Relaxed structures: amorphous Al50Si35Zr15 oxide

A learned potential made each cell by melting and quenching, and DFT then relaxed it at 0 K.

A cell of the glass, with its volume free (Al18O63Si13Zr5), relaxed in r2SCAN+rVV10:
99
Lattice="10.9041 0 0 0 10.9041 0 0 0 10.9041" pbc="T T T"
O 7.518 4.926 0.166
Si 0.998 5.518 0.225
Al 8.805 6.056 0.224
O 5.677 3.007 0.289
O 9.79 9.079 0.275
Al 1.754 1.04 0.52
Si 7.244 3.379 0.501
Al 2.099 8.451 0.524
O 3.607 1.282 0.744
O 10.369 5.689 0.706
O 1.455 10.186 0.904
O 9.715 0.707 1.138
O 1.811 4.854 1.514
Si 9.593 10.096 1.512
O 1.209 2.278 1.558
O 8.228 7.12 1.564
O 5.798 8.333 1.641
O 5.975 0.596 2.2
O 7.388 3.157 2.166
Si 6.705 7.116 2.215
O 2.133 8.295 2.264
Si 1.321 3.592 2.445
O 6.226 5.65 2.547
O 8.357 9.67 2.516
Al 4.12 0.901 2.567
Si 1.483 9.817 2.639
O 10.703 9.553 2.677
O 10.691 4.002 2.91
O 2.382 0.266 2.967
Al 7.431 4.595 3.258
Zr 9.34 7.871 3.321
Al 6.364 2.102 3.354
Zr 6.321 9.894 3.372
O 4.624 2.239 3.585
O 0.241 6.719 3.562
O 8.861 5.603 3.738
O 7.203 7.792 3.656
O 4.442 10.323 3.822
O 2.095 3.479 3.87
Si 10.461 5.194 3.944
Al 1.943 7.505 3.935
O 3.627 6.925 4.04
O 1.635 9.306 4.298
O 7.078 0.78 4.502
O 6.953 3.497 4.529
Al 2.897 10.523 4.759
Si 4.453 6.223 5.212
O 6.111 6.129 5.31
O 9.037 7.977 5.321
O 4.208 4.64 5.382
O 0.038 4.828 5.404
Al 7.184 7.55 5.512
O 6.231 9.025 5.466
O 2.679 1.099 5.612
Zr 2.787 3.027 5.695
O 1.689 7.165 5.793
Si 7.248 0.812 6.115
O 3.431 9.398 6.141
Zr 6.055 4.053 6.29
O 8.611 0.051 6.512
O 4.156 7.054 6.628
Al 0.832 5.739 6.657
Si 2.784 7.954 6.721
Al 5.137 9.488 6.728
O 5.85 0.195 6.809
O 7.059 2.207 6.952
O 4.542 2.79 6.98
Al 9.356 7.63 7.095
O 2.166 4.735 7.199
O 7.601 7.31 7.245
O 0.188 0.227 7.517
O 10.517 6.515 7.534
Al 5.494 1.614 7.829
O 1.615 2.425 7.778
Si 9.56 10.713 7.812
O 6.774 4.828 7.893
O 9.491 9.091 8.14
O 2.209 8.299 8.154
O 4.827 9.28 8.425
Si 1.211 1.046 8.486
Al 7.122 6.323 8.684
Al 2.16 3.844 8.751
O 2.46 0.166 8.969
Al 3.162 9.512 8.954
O 9.051 0.496 9.133
O 5.168 1.2 9.436
O 8.553 6.972 9.643
O 5.825 6.891 9.697
O 3.405 3.155 9.773
O 1.061 4.579 9.83
Al 8.797 8.742 9.804
O 0.542 1.384 10.004
O 7.263 9.466 10.046
Zr 5.573 8.633 10.366
Al 9.619 1.44 10.473
Si 4.461 2.201 10.501
O 8.361 2.579 10.613
O 3.508 9.035 10.608
O 1.578 6.986 10.795

A cell of the glass, with its volume free (Al18O63Si12Zr6), relaxed in r2SCAN+rVV10:
99
Lattice="10.5271 0 0 0 10.5271 0 0 0 10.5271" pbc="T T T"
Al 7.743 7.742 0.125
O 7.105 9.475 0.057
Al 0.825 0.389 0.216
O 10.208 1.691 0.15
Si 3.622 2.273 0.283
O 8.978 6.498 0.33
O 0.076 9.287 0.291
O 2.451 3.446 0.539
O 5.079 3.246 0.564
Al 2.921 7.63 0.815
Al 8.445 4.934 0.935
O 3.583 9.193 1.167
Al 2.004 5.104 1.382
O 1.235 7.38 1.356
O 6.79 5.084 1.527
Zr 8.707 1.925 1.588
O 3.502 6.115 1.574
O 3.799 1.373 1.677
Si 7.108 9.713 1.693
O 1.481 0.005 1.89
Si 5.881 3.809 1.893
O 9.49 3.846 1.902
O 7.417 8.066 1.965
Si 3.122 10.462 2.014
O 8.451 10.524 1.953
Al 0.608 8.874 2.071
O 6.757 2.498 2.377
O 5.927 10.362 2.521
O 1.171 4.808 2.861
O 9.155 5.918 2.944
O 4.745 4.239 2.979
O 9.939 1.651 3.142
Si 10.137 4.674 3.154
Al 4.35 6.091 3.26
Al 8.489 7.46 3.253
O 9.868 8.536 3.292
O 4.357 7.821 3.507
O 3.517 10.347 3.628
O 1.759 8.58 3.685
Zr 5.277 1.213 3.917
Si 3.311 8.78 4.226
O 3.139 5.539 4.455
Si 9.944 2.159 4.639
O 9.924 3.861 4.566
O 5.729 5.686 4.627
O 3.425 2.653 4.7
Al 0.351 8.271 4.744
Al 4.669 4.063 4.903
O 7.889 7.249 4.851
O 6.008 2.832 5.011
O 0.534 6.528 5.095
O 5.602 0.055 5.376
O 0.842 1.798 5.36
Si 1.864 5.674 5.411
O 8.637 1.856 5.501
Si 7.048 6.042 5.492
Si 2.204 2.594 5.795
O 3.204 8.651 5.809
O 10.486 9.468 5.927
O 1.498 4.156 6.001
O 7.82 4.668 5.973
Al 7.316 2.751 6.274
O 4.371 4.524 6.578
O 2.34 6.321 6.864
Zr 9.776 4.425 7.016
O 6.75 6.743 6.989
Al 5.757 0.055 7.113
O 2.775 2.079 7.174
O 6.265 1.725 7.432
Si 0.299 9.758 7.472
Si 3.469 5.336 7.59
O 8.377 3.083 7.808
Zr 2.886 8.39 7.79
O 7.108 9.621 7.767
O 1.82 10.279 7.813
Al 7.506 7.947 8.016
O 0.685 8.23 8.005
O 4.282 10.04 7.986
O 9.874 5.916 8.123
O 4.298 6.644 8.171
O 9.775 0.141 8.317
Al 3.12 0.898 8.392
Al 5.886 6.045 8.416
O 0.198 3.269 8.575
O 6.093 4.424 8.674
O 2.839 4.451 8.711
O 8.813 8.348 9.142
Al 9.281 2.399 9.25
Al 8.234 10.137 9.155
Zr 6.359 2.663 9.276
O 4.402 1.827 9.396
O 6.632 7.179 9.436
Al 1.47 3.936 9.57
O 7.879 1.234 9.734
O 2.432 7.654 9.663
Zr 0.223 7.261 9.817
O 2.312 1.102 10.057
O 8.209 3.493 10.399
O 0.928 5.335 10.477

A cell of the glass, with its volume free (Al18O63Si13Zr5), relaxed in r2SCAN+rVV10:
99
Lattice="10.6339 0 0 0 10.6339 0 0 0 10.6339" pbc="T T T"
O 6.529 0.304 0.219
Si 1.392 1.842 0.17
O 4.875 3.94 0.558
O 2.378 8.19 0.743
O 6.919 5.842 0.986
O 0.3 9.752 1.049
Si 1.673 6.773 1.182
O 6.533 8.594 1.184
Zr 6.655 3.994 1.345
Al 2.143 10.155 1.299
O 2.824 5.63 1.462
O 3.843 0.046 1.623
O 1.559 1.412 1.763
Al 6.094 6.973 2.035
O 8.656 9.636 1.965
O 5.92 2.072 2.172
O 0.643 6.908 2.449
O 4.458 7.539 2.393
Si 4.928 0.762 2.511
Si 7.254 9.299 2.736
O 10.271 2.974 3.024
Al 3.736 5.813 2.983
O 1.956 9.382 2.966
O 6.048 10.313 2.994
O 5.501 5.37 3.071
Zr 10.493 9.324 3.065
O 7.617 3.509 3.307
O 7.144 7.708 3.292
Al 0.767 1.721 3.353
O 9.387 5.339 3.462
Al 3.41 8.492 3.524
Si 9.162 3.77 3.827
O 10.474 0.357 3.881
O 4.431 1.473 3.898
Si 10.622 6.292 3.881
Al 6.328 2.322 3.952
O 3.126 4.429 4.088
O 2.898 6.912 4.101
O 9.819 7.673 4.339
O 7.99 9.541 4.453
Al 3.544 2.811 4.648
O 1.903 1.907 4.689
Al 5.755 5.143 4.818
Al 8.078 7.738 4.827
O 4.04 9.35 4.894
O 7.185 1.358 5.033
O 5.415 3.42 5.025
O 0.866 5.664 5.031
O 7.247 5.993 5.301
O 9.268 3.477 5.427
Al 2.642 5.736 5.404
Si 7.664 0.007 5.72
O 4.543 5.751 5.895
O 1.94 8.39 6.187
Si 3.409 9.11 6.346
Al 2.134 1.349 6.372
O 9.02 0.261 6.52
O 3.465 2.511 6.452
O 7.953 7.856 6.645
O 6.484 10.024 6.633
Si 8.665 3.747 6.888
Si 7.556 6.28 6.924
O 7.067 3.631 6.969
O 2.957 10.535 7.107
O 2.551 6.038 7.209
Zr 5.262 2.936 7.317
O 8.787 5.326 7.303
O 4.504 8.241 7.286
O 0.896 1.169 7.587
Al 4.378 6.241 7.65
Al 1.464 7.39 7.552
Al 6.362 8.571 7.592
O 6.256 6.558 7.842
Al 9.761 0.842 7.948
O 9.357 2.789 8.024
O 0.005 6.786 8.209
O 4.485 4.408 8.358
Al 1.604 10.341 8.546
O 5.937 1.735 8.734
O 2.086 8.612 8.746
O 10.475 9.996 8.853
O 7.031 8.921 9.234
O 8.461 0.683 9.27
O 3.897 6.571 9.456
Si 10.232 6.323 9.683
Si 7.097 1.389 9.785
Al 9.36 3.227 9.791
O 9.495 4.917 9.935
Al 3.335 8.153 9.862
O 4.571 9.301 10.023
O 2.026 0.424 10.174
Zr 3.446 4.656 10.163
O 2.23 3.105 10.276
O 10.479 2.082 10.438
O 9.469 7.572 10.403
Zr 9.347 9.515 10.432
O 7.687 2.814 10.471
O 1.05 6.111 10.484
Si 6.081 9.399 10.462

A cell of the glass, with its volume free (Al18O63Si12Zr6), relaxed in r2SCAN+rVV10:
99
Lattice="10.7335 0 0 0 10.7335 0 0 0 10.7335" pbc="T T T"
O 8.174 8.706 0.11
Al 9.881 9.451 0.273
O 0.887 10.036 0.258
O 7.786 6.004 0.506
O 5.442 9.884 0.719
O 9.721 3.665 0.876
O 3.11 9.169 0.984
O 2.697 3.543 1.298
Al 6.969 9.195 1.266
O 4.97 6.156 1.352
O 3.592 0.921 1.488
Zr 7.739 4.351 1.497
O 10.568 8.398 1.723
Si 4.161 10.186 1.708
Al 1.465 9.429 1.802
O 7.923 10.376 2.108
Al 3.56 2.448 2.295
Al 10.621 4.271 2.32
O 0.732 5.815 2.276
O 5.161 2.853 2.597
O 6.682 8.179 2.712
O 1.21 0.078 2.849
O 0.5 2.725 2.82
Si 0.408 7.275 2.828
Al 5.688 6.646 2.862
O 7.697 2.724 3.023
O 9.195 4.841 3.142
O 6.708 5.258 3.14
O 1.834 8.132 3.081
O 4.184 9.718 3.296
Si 1.185 1.496 3.539
Si 6.271 2.247 3.556
O 6.083 0.633 3.859
O 2.753 1.992 3.904
Zr 7.597 9.842 3.89
O 4.435 6.885 3.999
Al 3.313 8.139 4.14
O 10.26 7.349 4.214
O 8.93 0.337 4.544
Zr 7.878 4.446 4.628
Al 4.821 10.473 4.927
O 0.512 1.434 5.038
O 6.122 3.053 4.982
Si 9.602 1.535 5.348
O 3.419 4.247 5.272
O 9.011 2.98 5.412
Al 3.189 2.44 5.641
Si 10.272 6.532 5.648
O 2.299 7.367 5.616
O 3.674 9.263 5.597
O 6.256 9.565 5.602
O 0.653 5.365 5.661
Al 5.147 4.219 5.874
Al 2.365 5.588 5.911
O 8.784 5.911 5.943
O 4.416 1.119 5.973
O 6.396 5.365 5.963
O 1.344 9.858 6.427
Si 2.446 8.733 6.56
O 9.829 0.979 6.839
O 10.4 7.649 6.847
Al 0.945 0.749 6.896
O 2.246 1.925 7.005
Si 6.459 9.133 7.197
O 4.528 3.348 7.296
Al 7.456 5.997 7.277
O 6.525 7.555 7.367
O 2.911 5.566 7.59
O 7.79 9.902 7.686
Zr 4.511 1.352 8.101
O 2.782 8.284 8.099
O 5.228 9.853 8.092
O 7.426 4.46 8.229
Si 10.078 7.594 8.443
Zr 9.155 0.265 8.598
O 0.524 0.5 8.595
O 6.387 1.881 8.564
Al 3.723 4.272 8.594
O 8.605 6.86 8.624
Al 2.148 6.391 9.013
O 8.924 2.386 9.114
Si 7.385 3.116 9.107
O 0.505 6.801 9.184
O 9.959 9.05 9.168
O 3.225 0.101 9.374
O 3.499 2.675 9.521
O 4.937 5.062 9.556
Zr 4.065 8.982 9.643
O 2.13 4.669 9.699
Al 1.579 0.485 9.938
O 5.819 7.569 10.028
O 3.375 7.049 10.142
Al 7.619 7.217 10.067
O 1.06 2.179 10.47
Si 2.31 3.289 10.516
Si 4.82 6.301 10.536
Al 9.911 2.238 10.635
O 9.423 0.495 10.679
O 7.069 3.275 10.685

A cell of the glass, with its volume free (Al18O63Si13Zr5), relaxed in r2SCAN+rVV10:
99
Lattice="11.0063 0 0 0 11.0063 0 0 0 11.0063" pbc="T T T"
Zr 0.568 2.494 0.102
O 6.035 8.308 0.126
O 6.782 5.871 0.242
O 0.187 4.486 0.317
O 9.649 2.144 0.37
O 9.15 10.631 0.423
Zr 7.256 10.175 0.576
Al 7.501 4.305 0.738
Si 10.687 10.301 0.729
O 6.792 1.047 0.904
O 3.294 10.506 0.898
O 0.739 0.511 0.967
Si 5.512 2.007 1.061
O 10.438 6.926 1.081
Si 6.769 7.257 1.127
O 6.027 3.504 1.186
O 8.18 8.129 1.279
Si 10.346 5.299 1.395
O 8.827 4.894 1.699
O 1.709 2.67 2.071
O 10.59 9.537 2.208
Zr 2.525 0.738 2.277
O 4.704 1.48 2.408
Al 9.586 8.022 2.429
O 6.171 7.174 2.599
O 6.428 10.001 2.586
O 0.141 5.149 2.828
Al 0.809 3.523 3.331
Al 5.315 0.104 3.418
Al 6.704 8.512 3.629
O 1.282 0.133 3.771
O 10.462 2.521 3.753
O 10.935 7.753 3.773
O 3.646 10.778 3.812
O 8.458 8.212 3.887
Al 0.381 9.59 3.853
Al 0.442 6.067 4.382
O 1.379 4.409 4.725
O 8.195 1.544 4.833
O 5.757 0.712 5.014
Si 9.479 2.512 4.985
O 5.879 9.027 5.032
O 1.805 9.068 4.977
O 10.163 9.982 5.129
Al 2.561 10.66 5.214
O 9.88 6.3 5.347
Al 9.507 8.158 5.365
O 8.936 3.941 5.453
O 1.714 6.613 5.59
Si 6.934 1.436 5.839
Si 1.558 8.08 6.246
O 4.277 4.225 6.284
Al 5.619 10.159 6.282
Al 10.666 0.105 6.402
O 10.244 1.876 6.357
Si 9.424 5.152 6.412
O 6.56 2.822 6.53
O 1.414 0.303 6.554
Zr 2.424 4.813 6.554
O 3.826 10.587 6.564
O 0.02 8.231 6.722
O 7.117 0.173 6.914
O 8.577 8.262 6.977
O 10.812 4.701 7.124
O 1.719 3.006 7.235
Si 5.283 3.475 7.347
O 8.308 5.567 7.45
O 2.415 8.473 7.483
Al 11.003 3.043 7.571
O 4.429 2.182 7.867
O 5.482 9.294 7.862
O 9.805 10.515 7.882
Zr 2.684 1.344 7.991
Al 9.984 8.762 8.014
O 2.825 5.918 8.127
Al 3.704 9.404 8.07
Al 8.131 7.07 8.247
Al 8.071 10.854 8.4
O 5.768 4.418 8.527
O 6.507 7.135 8.949
O 10.307 2.713 9.1
O 9.731 7.482 9.206
O 3.227 10.727 9.209
O 8.063 1.312 9.252
O 4.077 8.154 9.376
Si 5.879 8.711 9.435
O 7.53 9.462 9.376
Si 3.113 6.735 9.536
O 1.792 1.92 9.657
Al 5.743 5.64 9.722
Si 8.902 2.471 9.962
O 8.035 3.794 10.184
O 1.666 7.024 10.167
O 5.47 10.32 10.227
O 4.158 5.845 10.372
Al 0.064 7.549 10.487
Si 4.06 0.031 10.594
O 0.184 9.278 10.603
O 4.416 1.616 10.879

A cell of the glass, with its volume free (Al18O63Si13Zr5), relaxed in r2SCAN+rVV10:
99
Lattice="10.8128 0 0 0 10.8128 0 0 0 10.8128" pbc="T T T"
Si 9.231 10.623 0.147
Al 9.884 6.445 0.155
O 10.717 10.092 0.269
O 6.256 5.24 0.383
O 10.148 3.074 0.494
Al 8.442 2.402 0.65
O 4.238 3.429 0.801
Si 2.844 4.309 0.783
Si 1.965 7.041 0.831
O 3.163 5.89 0.88
O 0.596 6.17 0.958
Si 4.467 1.767 1.205
O 3.024 1.126 1.386
O 8.838 0.672 1.563
O 8.946 6.18 1.632
Al 0.263 3.204 1.926
O 1.934 3.655 1.927
O 7.58 3.193 2.018
O 4.467 9.177 2.047
Zr 7.077 5.359 2.125
O 2.088 7.911 2.193
O 0.365 1.456 2.499
O 5.324 1.628 2.539
Si 9.79 0.635 2.942
Al 2.143 1.022 2.896
Si 3.066 8.916 2.934
O 5.952 6.934 2.969
O 10.798 4.371 3.231
Al 9.923 5.954 3.152
Si 5.389 8.443 3.174
Al 6.372 2.718 3.348
O 5.664 4.364 3.337
O 10.132 9.935 3.323
O 2.358 10.219 3.49
O 10.672 7.356 3.873
O 6.403 9.45 3.86
O 8.994 1.535 3.951
O 8.445 5.477 3.992
O 2.277 2.284 4.115
Al 1.566 3.991 4.063
O 2.791 5.215 4.078
O 3.996 8.019 4.071
Zr 4.573 5.773 4.427
Si 10.094 8.735 4.446
O 8.571 8.462 4.871
O 6.628 2.344 5.066
Si 7.229 9.283 5.282
Al 8.24 1.541 5.529
Al 8.154 5.017 5.624
O 0.894 3.515 5.724
O 6.38 5.155 5.77
O 0.028 9.372 5.789
O 7.591 10.736 5.809
Al 2.373 2.403 5.93
O 3.95 3.214 5.933
O 8.706 3.378 6.022
O 6.409 8.222 6.192
O 4.318 6.184 6.385
O 9.843 1.228 6.56
Al 10.311 2.946 6.642
O 1.955 0.868 6.712
Zr 5.686 3.292 6.713
O 2.623 8.073 7.023
Al 0.952 8.373 7.019
O 8.475 5.772 7.2
Al 10.171 10.44 7.198
O 10.671 7.132 7.322
Zr 6.275 6.656 7.439
Si 3.421 6.836 7.606
O 2.205 2.927 7.87
O 5.987 1.97 8.144
O 2.381 5.663 8.106
O 8.805 9.926 8.113
O 0.646 9.664 8.237
Si 2.18 1.243 8.279
O 9.976 3.363 8.346
O 6.675 4.576 8.3
Al 9.348 6.951 8.391
O 4.684 7.09 8.599
O 4.328 4.04 8.725
Si 2.737 4.218 8.697
Al 8.455 4.358 8.672
O 7.637 7.738 8.674
O 3.532 0.691 8.891
O 6.156 10.018 8.86
Si 7.603 9.362 9.017
Al 5.26 0.655 9.067
O 0.93 1.285 9.287
O 9.206 5.587 9.628
Al 10.428 2.297 9.675
O 10.059 7.821 9.893
Al 0.565 8.984 9.887
Zr 5.843 3.674 10.028
O 9.087 1.176 10.07
O 7.822 3.283 10.061
O 2.088 4.021 10.18
O 1.954 8.043 10.392
O 8.036 9.613 10.608
O 5.425 1.507 10.692
